Relaxed crystal structures

Ti3GeO8 (C222), relaxed in HSE06:
{"group": "C222", "cell": {"a": 5.276, "b": 9.564, "c": 5.277}, "sites": [["Ti", "2a", 0, 0, 0], ["Ti", "4k", 0.25, 0.25, 0.7499], ["Ge", "2c", 0.5, 0, 0.5], ["O", "4g", 0, 0.2039, 0], ["O", "4h", 0, 0.3014, 0.5], ["O", "8l", 0.2476, 0.458, 0.746]]}

Ti3GeO8 (P2/m), relaxed in HSE06:
{"group": "P2/m", "cell": {"a": 9.098, "b": 2.919, "c": 4.543, "beta": 90.25}, "sites": [["Ge", "1a", 0, 0, 0], ["Ti", "1d", 0.5, 0, 0], ["Ti", "2n", 0.2451, 0.5, 0.5012], ["O", "2m", 0.1467, 0, 0.2985], ["O", "2m", 0.657, 0, 0.3067], ["O", "2n", 0.4027, 0.5, 0.1966], ["O", "2n", 0.9051, 0.5, 0.1887]]}

Ti(CO3)2 (P21/c), relaxed in HSE06:
{"group": "P2_1/c", "cell": {"a": 4.746, "b": 7.959, "c": 6.891, "beta": 121}, "sites": [["Ti", "2a", 0, 0, 0], ["C", "4e", 0.3555, 0.1883, 0.7964], ["O", "4e", 0.2032, 0.0762, 0.8386], ["O", "4e", 0.2184, 0.1691, 0.2225], ["O", "4e", 0.3649, 0.6613, 0.6768]]}
